Relaxed structures: amorphous Si0.8Zn0.2O1.8 on GaN

The learned potential PET-MAD made the insulator by melting and quenching. DFT then relaxed each cell, the stacks only partly.

A periodic stack with two interfaces, and hydrogen caps where the channel is cut (Ga120H18N120O90Si36Zn9), relaxed in r2SCAN:
393
Lattice="9.5674 5.5237 0 -9.5674 5.5237 0 0 0 47.0672" pbc="T T T"
Ga 1.528 2.786 0.044
Ga 6.41 5.527 -0.002
Ga 4.776 2.765 0.087
Ga 3.208 5.484 0.067
Ga -6.41 5.563 0.089
Ga -0.01 11.04 0.138
N -1.58 4.603 0.536
N -4.791 4.628 0.588
N 3.166 7.349 0.625
N -0.082 7.415 0.631
N 6.334 7.37 0.634
N -0.047 1.847 0.671
N 3.133 1.873 0.672
N 1.577 4.622 0.667
N 4.809 4.618 0.671
N 7.969 4.609 0.698
N -3.182 7.379 0.679
N 1.61 10.071 0.664
Ga -1.585 4.601 2.539
Ga -0.009 1.847 2.605
Ga 3.18 1.851 2.613
Ga -4.778 4.605 2.579
Ga 1.588 4.609 2.6
Ga 4.792 4.609 2.604
Ga -3.177 7.369 2.601
Ga -0.014 7.377 2.574
Ga 3.182 7.368 2.582
Ga 6.376 7.363 2.58
Ga -1.599 10.119 2.612
Ga 1.598 10.111 2.601
N 0 0 3.237
N -4.784 2.762 3.237
N -1.595 2.762 3.237
N 1.595 2.762 3.237
N 4.784 2.762 3.237
N -6.378 5.524 3.237
N -3.189 5.524 3.237
N 0 5.524 3.237
N 3.189 5.524 3.237
N 6.378 5.524 3.237
N -1.595 8.286 3.237
N 1.595 8.286 3.237
Ga 0 0 5.194
Ga -4.784 2.762 5.194
Ga -1.595 2.762 5.194
Ga 1.595 2.762 5.194
Ga 4.784 2.762 5.194
Ga -6.378 5.524 5.194
Ga -3.189 5.524 5.194
Ga 0 5.524 5.194
Ga 3.189 5.524 5.194
Ga 6.378 5.524 5.194
Ga -1.595 8.286 5.194
Ga 1.595 8.286 5.194
N -3.189 1.841 5.835
N 0 1.841 5.835
N 3.189 1.841 5.835
N -7.973 4.603 5.835
N -4.784 4.603 5.835
N -1.595 4.603 5.835
N 1.595 4.603 5.835
N 4.784 4.603 5.835
N 7.973 4.603 5.835
N -3.189 7.365 5.835
N 0 7.365 5.835
N 3.189 7.365 5.835
Ga -3.189 1.841 7.791
Ga 0 1.841 7.791
Ga 3.189 1.841 7.791
Ga -7.973 4.603 7.791
Ga -4.784 4.603 7.791
Ga -1.595 4.603 7.791
Ga 1.595 4.603 7.791
Ga 4.784 4.603 7.791
Ga 7.973 4.603 7.791
Ga -3.189 7.365 7.791
Ga 0 7.365 7.791
Ga 3.189 7.365 7.791
N 0 0 8.432
N -4.784 2.762 8.432
N -1.595 2.762 8.432
N 1.595 2.762 8.432
N 4.784 2.762 8.432
N -6.378 5.524 8.432
N -3.189 5.524 8.432
N 0 5.524 8.432
N 3.189 5.524 8.432
N 6.378 5.524 8.432
N -1.595 8.286 8.432
N 1.595 8.286 8.432
Ga 0 0 10.389
Ga -4.784 2.762 10.389
Ga -1.595 2.762 10.389
Ga 1.595 2.762 10.389
Ga 4.784 2.762 10.389
Ga -6.378 5.524 10.389
Ga -3.189 5.524 10.389
Ga 0 5.524 10.389
Ga 3.189 5.524 10.389
Ga 6.378 5.524 10.389
Ga -1.595 8.286 10.389
Ga 1.595 8.286 10.389
N -3.189 1.841 11.029
N 0 1.841 11.029
N 3.189 1.841 11.029
N -7.973 4.603 11.029
N -4.784 4.603 11.029
N -1.595 4.603 11.029
N 1.595 4.603 11.029
N 4.784 4.603 11.029
N 7.973 4.603 11.029
N -3.189 7.365 11.029
N 0 7.365 11.029
N 3.189 7.365 11.029
H -3.189 1.841 12.049
H 0 1.841 12.049
H 3.189 1.841 12.049
H -7.973 4.603 12.049
H -1.595 4.603 12.049
H 4.784 4.603 12.049
H -3.189 7.365 12.049
H 0 7.365 12.049
H 3.189 7.365 12.049
H -3.189 1.841 16.009
H 0 1.841 16.009
H 3.189 1.841 16.009
H -7.973 4.603 16.009
H -1.595 4.603 16.009
H 4.784 4.603 16.009
H -3.189 7.365 16.009
H 0 7.365 16.009
H 3.189 7.365 16.009
N -3.189 1.841 17.029
N 0 1.841 17.029
N 3.189 1.841 17.029
N -7.973 4.603 17.029
N -4.784 4.603 17.029
N -1.595 4.603 17.029
N 1.595 4.603 17.029
N 4.784 4.603 17.029
N 7.973 4.603 17.029
N -3.189 7.365 17.029
N 0 7.365 17.029
N 3.189 7.365 17.029
Ga 0 0 17.669
Ga -4.784 2.762 17.669
Ga -1.595 2.762 17.669
Ga 1.595 2.762 17.669
Ga 4.784 2.762 17.669
Ga -6.378 5.524 17.669
Ga -3.189 5.524 17.669
Ga 0 5.524 17.669
Ga 3.189 5.524 17.669
Ga 6.378 5.524 17.669
Ga -1.595 8.286 17.669
Ga 1.595 8.286 17.669
N 0 0 19.626
N -4.784 2.762 19.626
N -1.595 2.762 19.626
N 1.595 2.762 19.626
N 4.784 2.762 19.626
N -6.378 5.524 19.626
N -3.189 5.524 19.626
N 0 5.524 19.626
N 3.189 5.524 19.626
N 6.378 5.524 19.626
N -1.595 8.286 19.626
N 1.595 8.286 19.626
Ga -3.189 1.841 20.266
Ga 0 1.841 20.266
Ga 3.189 1.841 20.266
Ga -7.973 4.603 20.266
Ga -4.784 4.603 20.266
Ga -1.595 4.603 20.266
Ga 1.595 4.603 20.266
Ga 4.784 4.603 20.266
Ga 7.973 4.603 20.266
Ga -3.189 7.365 20.266
Ga 0 7.365 20.266
Ga 3.189 7.365 20.266
N -3.189 1.841 22.223
N 0 1.841 22.223
N 3.189 1.841 22.223
N -7.973 4.603 22.223
N -4.784 4.603 22.223
N -1.595 4.603 22.223
N 1.595 4.603 22.223
N 4.784 4.603 22.223
N 7.973 4.603 22.223
N -3.189 7.365 22.223
N 0 7.365 22.223
N 3.189 7.365 22.223
Ga 0 0 22.863
Ga -4.784 2.762 22.863
Ga -1.595 2.762 22.863
Ga 1.595 2.762 22.863
Ga 4.784 2.762 22.863
Ga -6.378 5.524 22.863
Ga -3.189 5.524 22.863
Ga 0 5.524 22.863
Ga 3.189 5.524 22.863
Ga 6.378 5.524 22.863
Ga -1.595 8.286 22.863
Ga 1.595 8.286 22.863
N 0 0 24.82
N -4.784 2.762 24.82
N -1.595 2.762 24.82
N 1.595 2.762 24.82
N 4.784 2.762 24.82
N -6.378 5.524 24.82
N -3.189 5.524 24.82
N 0 5.524 24.82
N 3.189 5.524 24.82
N 6.378 5.524 24.82
N -1.595 8.286 24.82
N 1.595 8.286 24.82
Ga 0.002 1.843 25.412
Ga -7.964 4.6 25.449
Ga -4.763 4.602 25.444
Ga 7.971 4.608 25.446
Ga -6.378 7.363 25.439
Ga -1.592 4.608 25.478
Ga 1.598 4.612 25.484
Ga 4.774 4.613 25.503
Ga -3.189 7.361 25.505
Ga 0.017 7.37 25.519
Ga 3.194 7.361 25.474
Ga 6.381 7.356 25.453
N 0.017 1.84 27.316
N -7.923 4.607 27.39
N -4.697 4.577 27.356
N -1.567 4.589 27.432
N 1.603 4.61 27.446
N 7.985 4.616 27.366
N -6.382 7.349 27.371
N 6.401 7.314 27.408
N 3.233 7.364 27.428
N 4.747 4.627 27.484
N -3.183 7.361 27.494
N 0.067 7.375 27.546
Ga -4.715 2.746 27.992
Ga -1.575 2.726 27.959
Ga 1.601 2.743 27.955
Ga -9.54 5.511 27.955
Ga -6.313 5.524 27.987
Ga 4.748 2.756 28.058
Ga -3.161 5.498 28.148
Ga 0.013 5.496 28.138
Ga 6.396 5.48 28.07
Ga -1.571 8.322 28.089
Ga 1.718 8.355 28.104
Ga 3.145 5.569 28.194
O 0.276 0.276 29.73
O -5.754 5.334 29.702
O -1.472 2.32 29.795
O 1.206 2.768 29.809
O 4.187 2.795 29.784
O -1.492 8.74 29.839
O -4.564 2.831 29.896
O 2.414 8.671 29.941
O -2.79 5.396 29.964
O -0.106 5.384 30.022
O 6.429 5.4 29.953
O 2.601 5.811 29.993
Si 0.003 1.733 30.292
Si -5.737 3.903 30.413
Si -2.302 9.714 30.845
Zn 1.996 4.21 30.858
Si -1.487 5.42 30.888
Zn 6.468 7.172 30.885
Zn 1.643 7.197 30.973
Si 4.651 2.723 31.305
O -3.435 8.766 31.547
O -0.057 1.904 31.884
O 8.113 4.999 31.888
O -1.452 6.625 31.924
O 3.677 3.919 31.984
O -1.549 4.114 31.992
O -5.267 4.232 31.985
O -7.543 5.44 31.967
O -5.23 6.884 32.089
O 0.672 8.1 32.306
Si -6.124 5.608 32.579
Zn 0.318 10.347 32.567
O -3.271 2.17 32.785
Si -0.413 3.178 32.772
O 0.963 4.093 32.805
Zn -3.413 4.085 32.995
Si -0.561 7.367 33.075
Si 3.992 4.613 33.442
O 5.323 5.47 33.477
O 2.751 5.635 33.707
O 0.112 6.173 34.043
Si 1.278 5.099 34.122
Si 6.034 6.769 34.131
O -1.529 8.131 34.055
O 0.299 0.182 34.224
O -5.912 5.501 34.182
O -0.758 2.742 34.253
O 4.037 3.361 34.435
O -3.279 5.317 34.447
Si -0.634 1.189 34.944
O 7.335 6.348 34.964
O 5.031 7.584 35.142
Si -4.695 5.53 35.243
Zn -2.024 6.79 35.295
O 1.35 4.36 35.532
Si 4.585 3.024 35.924
O -4.555 6.981 35.967
O 5.863 3.964 36.165
O -4.922 4.374 36.34
O -0.059 1.446 36.426
Si -4.654 2.801 36.607
O 3.381 3.359 36.93
Si 1.991 4.182 37.029
O -1.232 6.731 36.954
O -1.211 9.4 37.09
O 1.134 7.985 37.154
O -3.248 2.627 37.39
Si 6.809 4.144 37.481
O 3.73 7.752 37.547
Si -0.47 8.005 37.529
O 2.255 5.621 37.666
Si 0.332 1.839 37.916
O 1.008 3.305 37.934
O 6.634 5.644 38.039
Si 2.275 7.203 38.003
Si -2.6 1.622 38.484
O -3.34 8.527 38.474
O 1.318 0.77 38.659
O -1.047 1.932 38.737
O -0.47 8.103 39.161
O 1.961 7.364 39.611
O -3.219 1.912 39.95
Si -3.236 8.349 40.095
Si -7.914 6.043 40.223
Si 0.497 7.569 40.33
O -2.666 6.841 40.429
O -6.833 4.835 40.549
O 4.785 2.811 40.633
O -2.407 9.611 40.596
O 2.342 1.853 40.821
O -1.973 4.238 40.927
O -9.32 5.63 40.944
O -0.136 6.163 40.853
O -4.484 3.78 41.023
Si -3.063 3.039 41.102
Si -1.683 5.842 41.231
Si -5.842 7.661 41.622
O 0.505 8.605 41.599
Si -5.658 4.651 41.665
Zn 6.773 5.377 41.845
O -5.222 6.164 42.137
Si 0.197 10.092 42.173
O -2.719 1.864 42.358
O -1.87 6.185 42.825
O 3.468 2.82 43.03
O -5.914 3.903 43.058
O -8.152 5.102 43.122
O -1.132 10.264 43.102
O -0.449 2.874 43.18
O 6.097 4.092 43.196
O -2.86 3.957 43.528
O 1.354 4.875 43.466
O 2.771 7.072 43.508
Si -1.986 2.594 43.704
Si -2.196 5.314 44.14
Si 0.394 3.8 44.21
Zn 4.45 4.117 44.158
Si 3.363 8.394 44.23
Zn -5.313 6.848 44.253
Si -2.249 9.731 44.3
Si 2.095 5.935 44.433
Si -7.989 5.046 44.72
O -0.791 4.824 44.897
O -1.612 8.511 45.142
O 2.04 8.992 45.109
O -1.893 2.22 45.233
O -6.652 5.826 45.249
O -3.242 5.875 45.207
O 4.574 8.189 45.227
O 1.185 3.011 45.327
O 3.335 5.252 45.251
O 6.672 5.318 45.277
O -9.353 5.435 45.402
O -4.717 8.218 45.377
O 1.156 6.53 45.612
Ga -1.636 2.713 47.006
Ga 0.05 5.6 46.985
Ga 1.556 8.195 46.995
Ga -1.65 8.343 46.998
Ga -3.188 5.58 47.062
Ga 4.754 8.28 47.059

A periodic stack with two interfaces, and hydrogen caps where the channel is cut (Ga120H18N120O90Si36Zn9), relaxed in r2SCAN:
393
Lattice="9.5674 5.5237 0 -9.5674 5.5237 0 0 0 47.7398" pbc="T T T"
Ga -1.643 2.708 -0.003
Ga 1.622 2.814 0.013
Ga -0.062 5.549 0.008
Ga 3.12 5.535 0.031
Ga -1.626 8.31 0.007
Ga -6.404 5.532 0.068
Ga -3.194 5.515 0.059
Ga 1.534 8.289 0.146
N 0.007 1.887 0.609
N 4.702 4.539 0.573
N -1.594 4.55 0.642
N 7.958 4.661 0.598
N -3.2 7.364 0.649
N 6.302 7.355 0.618
N 1.55 10.142 0.635
N 3.152 1.83 0.684
N -4.808 4.606 0.662
N 1.541 4.646 0.668
N -0.064 7.379 0.696
N 3.159 7.358 0.663
Ga 3.188 1.844 2.607
Ga 0.003 1.85 2.574
Ga -7.983 4.614 2.599
Ga -4.785 4.602 2.602
Ga -1.589 4.593 2.593
Ga 1.585 4.609 2.604
Ga 4.77 4.587 2.567
Ga 7.975 4.615 2.567
Ga -3.192 7.369 2.59
Ga -0.015 7.364 2.62
Ga 3.194 7.362 2.612
Ga 6.366 7.367 2.579
N 0 0 3.237
N -4.784 2.762 3.237
N -1.595 2.762 3.237
N 1.595 2.762 3.237
N 4.784 2.762 3.237
N -6.378 5.524 3.237
N -3.189 5.524 3.237
N 0 5.524 3.237
N 3.189 5.524 3.237
N 6.378 5.524 3.237
N -1.595 8.286 3.237
N 1.595 8.286 3.237
Ga 0 0 5.194
Ga -4.784 2.762 5.194
Ga -1.595 2.762 5.194
Ga 1.595 2.762 5.194
Ga 4.784 2.762 5.194
Ga -6.378 5.524 5.194
Ga -3.189 5.524 5.194
Ga 0 5.524 5.194
Ga 3.189 5.524 5.194
Ga 6.378 5.524 5.194
Ga -1.595 8.286 5.194
Ga 1.595 8.286 5.194
N -3.189 1.841 5.835
N 0 1.841 5.835
N 3.189 1.841 5.835
N -7.973 4.603 5.835
N -4.784 4.603 5.835
N -1.595 4.603 5.835
N 1.595 4.603 5.835
N 4.784 4.603 5.835
N 7.973 4.603 5.835
N -3.189 7.365 5.835
N 0 7.365 5.835
N 3.189 7.365 5.835
Ga -3.189 1.841 7.792
Ga 0 1.841 7.792
Ga 3.189 1.841 7.792
Ga -7.973 4.603 7.792
Ga -4.784 4.603 7.792
Ga -1.595 4.603 7.792
Ga 1.595 4.603 7.792
Ga 4.784 4.603 7.792
Ga 7.973 4.603 7.792
Ga -3.189 7.365 7.792
Ga 0 7.365 7.792
Ga 3.189 7.365 7.792
N 0 0 8.432
N -4.784 2.762 8.432
N -1.595 2.762 8.432
N 1.595 2.762 8.432
N 4.784 2.762 8.432
N -6.378 5.524 8.432
N -3.189 5.524 8.432
N 0 5.524 8.432
N 3.189 5.524 8.432
N 6.378 5.524 8.432
N -1.595 8.286 8.432
N 1.595 8.286 8.432
Ga 0 0 10.389
Ga -4.784 2.762 10.389
Ga -1.595 2.762 10.389
Ga 1.595 2.762 10.389
Ga 4.784 2.762 10.389
Ga -6.378 5.524 10.389
Ga -3.189 5.524 10.389
Ga 0 5.524 10.389
Ga 3.189 5.524 10.389
Ga 6.378 5.524 10.389
Ga -1.595 8.286 10.389
Ga 1.595 8.286 10.389
N -3.189 1.841 11.029
N 0 1.841 11.029
N 3.189 1.841 11.029
N -7.973 4.603 11.029
N -4.784 4.603 11.029
N -1.595 4.603 11.029
N 1.595 4.603 11.029
N 4.784 4.603 11.029
N 7.973 4.603 11.029
N -3.189 7.365 11.029
N 0 7.365 11.029
N 3.189 7.365 11.029
H -3.189 1.841 12.049
H 0 1.841 12.049
H 3.189 1.841 12.049
H -7.973 4.603 12.049
H -1.595 4.603 12.049
H 4.784 4.603 12.049
H -3.189 7.365 12.049
H 0 7.365 12.049
H 3.189 7.365 12.049
H -3.189 1.841 16.009
H 0 1.841 16.009
H 3.189 1.841 16.009
H -7.973 4.603 16.009
H -1.595 4.603 16.009
H 4.784 4.603 16.009
H -3.189 7.365 16.009
H 0 7.365 16.009
H 3.189 7.365 16.009
N -3.189 1.841 17.029
N 0 1.841 17.029
N 3.189 1.841 17.029
N -7.973 4.603 17.029
N -4.784 4.603 17.029
N -1.595 4.603 17.029
N 1.595 4.603 17.029
N 4.784 4.603 17.029
N 7.973 4.603 17.029
N -3.189 7.365 17.029
N 0 7.365 17.029
N 3.189 7.365 17.029
Ga 0 0 17.669
Ga -4.784 2.762 17.669
Ga -1.595 2.762 17.669
Ga 1.595 2.762 17.669
Ga 4.784 2.762 17.669
Ga -6.378 5.524 17.669
Ga -3.189 5.524 17.669
Ga 0 5.524 17.669
Ga 3.189 5.524 17.669
Ga 6.378 5.524 17.669
Ga -1.595 8.286 17.669
Ga 1.595 8.286 17.669
N 0 0 19.626
N -4.784 2.762 19.626
N -1.595 2.762 19.626
N 1.595 2.762 19.626
N 4.784 2.762 19.626
N -6.378 5.524 19.626
N -3.189 5.524 19.626
N 0 5.524 19.626
N 3.189 5.524 19.626
N 6.378 5.524 19.626
N -1.595 8.286 19.626
N 1.595 8.286 19.626
Ga -3.189 1.841 20.266
Ga 0 1.841 20.266
Ga 3.189 1.841 20.266
Ga -7.973 4.603 20.266
Ga -4.784 4.603 20.266
Ga -1.595 4.603 20.266
Ga 1.595 4.603 20.266
Ga 4.784 4.603 20.266
Ga 7.973 4.603 20.266
Ga -3.189 7.365 20.266
Ga 0 7.365 20.266
Ga 3.189 7.365 20.266
N -3.189 1.841 22.223
N 0 1.841 22.223
N 3.189 1.841 22.223
N -7.973 4.603 22.223
N -4.784 4.603 22.223
N -1.595 4.603 22.223
N 1.595 4.603 22.223
N 4.784 4.603 22.223
N 7.973 4.603 22.223
N -3.189 7.365 22.223
N 0 7.365 22.223
N 3.189 7.365 22.223
Ga 0 0 22.863
Ga -4.784 2.762 22.863
Ga -1.595 2.762 22.863
Ga 1.595 2.762 22.863
Ga 4.784 2.762 22.863
Ga -6.378 5.524 22.863
Ga -3.189 5.524 22.863
Ga 0 5.524 22.863
Ga 3.189 5.524 22.863
Ga 6.378 5.524 22.863
Ga -1.595 8.286 22.863
Ga 1.595 8.286 22.863
N 0 0 24.82
N -4.784 2.762 24.82
N -1.595 2.762 24.82
N 1.595 2.762 24.82
N 4.784 2.762 24.82
N -6.378 5.524 24.82
N -3.189 5.524 24.82
N 0 5.524 24.82
N 3.189 5.524 24.82
N 6.378 5.524 24.82
N -1.595 8.286 24.82
N 1.595 8.286 24.82
Ga -3.181 1.838 25.42
Ga 3.196 7.36 25.44
Ga 0.001 1.827 25.462
Ga -7.968 4.606 25.465
Ga -4.781 4.623 25.452
Ga -1.595 4.614 25.484
Ga 1.596 4.609 25.463
Ga 4.787 4.605 25.483
Ga 7.967 4.599 25.504
Ga -6.364 7.372 25.455
Ga -3.179 7.365 25.468
Ga 0.004 7.361 25.52
N -3.142 1.857 27.32
N 0.025 1.783 27.423
N -7.929 4.605 27.404
N 1.629 4.585 27.399
N 4.81 4.608 27.448
N -4.778 4.665 27.4
N 3.26 7.345 27.366
N -6.316 7.396 27.394
N -3.125 7.357 27.386
N -1.581 4.613 27.452
N 0.063 7.345 27.51
N -1.604 10.111 27.476
Ga -4.732 2.799 27.901
Ga 1.621 2.741 27.96
Ga -1.553 2.754 27.965
Ga 3.213 5.516 28.028
Ga -6.37 5.57 28.025
Ga 1.68 8.294 28.049
Ga -3.169 5.545 28.082
Ga 6.381 5.57 28.082
Ga -4.7 8.288 28.061
Ga -1.547 8.268 28.145
Ga 0.022 10.976 28.103
Ga 0.046 5.473 28.179
O -4.178 3.168 29.648
O 1.635 2.494 29.794
O 6.178 6.108 29.827
O 2.312 8.265 29.764
O 0.143 10.368 29.821
O -1.648 2.591 29.85
O 0.204 4.987 29.914
O 3.001 5.611 29.917
O -6.285 5.837 29.906
O -4.345 8.27 29.863
O -3.299 5.833 29.995
O -1.704 7.967 29.967
Si -3.14 2.075 30.369
Si -3.126 7.423 30.489
Si 2.763 7.047 30.692
Si 2.428 1.445 30.779
Zn -4.818 4.658 30.759
Zn 1.895 4.243 30.932
Zn -0.724 3.769 31.025
Si 0.317 10.522 31.398
O 4.065 7.505 31.507
O 3.219 2.471 31.716
O -8.181 6.165 31.717
O 1.551 6.694 31.734
O -3.165 2.381 31.938
O 8.477 5.442 32.056
O -3.228 7.45 32.198
O 0.892 9.22 32.237
O 0.581 3.811 32.417
O -5.056 5.136 32.593
Si 0.79 7.702 32.715
Si 5.047 7.104 32.81
O -0.754 7.292 32.898
O 5.994 5.772 33.015
Zn -5.249 7.156 32.966
Si 7.487 5.356 33.317
O 3.753 6.196 33.474
Si -2.204 7.788 33.462
O -2.13 9.339 33.812
O -4.555 2.765 33.957
Si 0.537 3.979 34.046
Si -4.776 4.348 33.992
O 1.427 7.306 34.239
O 8.061 6.269 34.537
O 1.93 4.692 34.561
O -0.659 4.878 34.565
Si 2.642 6.128 34.551
O -3.497 5.037 34.675
O -5.093 7.855 34.658
O 0.465 2.535 34.779
O -6.087 4.578 34.923
O -8.547 5.55 34.898
O -2.259 7.081 34.938
Zn -0.299 6.609 35.149
Si -0.113 1.13 35.238
Si -7.219 5.291 35.778
Si -2.959 5.79 36.009
O 3.215 6.458 36.049
Si -5.302 7.507 36.175
O -6.682 6.653 36.469
O -0.394 1.069 36.848
O -4.079 6.644 36.8
O 1.853 9.788 36.924
O -3.451 4.222 36.961
O -1.599 5.866 36.981
O 0.397 7.452 37.03
O 4.264 3.317 37.123
Si 3.704 6.697 37.534
Si -3.202 2.86 37.593
O 5.259 7.243 37.621
Si 1.406 8.551 37.778
Si -0.328 6.175 37.895
O 0.691 4.966 37.996
O 2.725 7.737 38.284
Si -0.747 1.295 38.388
O -1.877 2.527 38.382
O 3.631 5.385 38.51
Si 4.203 3.83 38.621
O 7.944 5.571 38.985
O 0.602 9.071 39.068
O 0.562 1.733 39.219
O 5.654 4.041 39.341
O 3.019 3.03 39.432
O -0.591 6.77 39.397
Zn 1.745 5.143 39.47
Si 7.046 4.627 39.964
Si -0.242 8.183 40.129
Si 1.9 1.993 40.164
O -1.64 8.899 40.446
O -7.058 6.148 40.679
O 1.951 5.415 41.238
O 6.75 5.461 41.321
O 1.376 2.849 41.444
O 0.676 8.044 41.435
O -2.078 2.303 42.114
Si 1.214 4.324 42.118
O -0.434 4.499 42.2
Zn -7.057 5.822 42.505
Si 7.093 6.334 42.606
Si -1.282 3.419 43.014
Si 0.923 8.376 42.994
O 2.079 9.508 43.268
O 5.73 6.314 43.567
O -0.502 8.784 43.612
O 1.684 4.358 43.659
O 8.211 5.921 43.721
O -2.549 4.09 43.81
O 1.387 7.01 43.77
O -6.687 7.074 43.854
O -3.017 9.295 43.87
O -0.285 2.636 44.04
O -2.174 6.773 43.984
O -4.581 5.653 44.114
O 4.126 4.247 44.37
Si -1.83 8.315 44.401
Si 5.581 4.883 44.505
Si -3.02 5.514 44.526
Si -0.722 1.332 44.923
Si 2.623 4.181 44.919
Zn -3.529 2.395 44.982
Si -5.662 6.586 44.97
Zn 2.956 9.279 45.031
Si 1.313 6.685 45.347
O 2.613 5.687 45.786
O 0.215 0.451 45.858
O -1.849 2.067 45.918
O 5.931 5.459 45.942
O 0.058 5.889 45.928
O -4.804 7.579 45.924
O 4.482 8.364 45.859
O 2.153 3.137 46.018
O -6.414 5.478 45.959
O 1.591 8.142 46.032
O -1.632 8.495 45.964
O -2.883 5.174 46.066
Ga 0 0.054 47.661
Ga 6.31 5.498 47.728
Ga -4.824 8.181 47.67
Ga 4.712 8.311 47.707
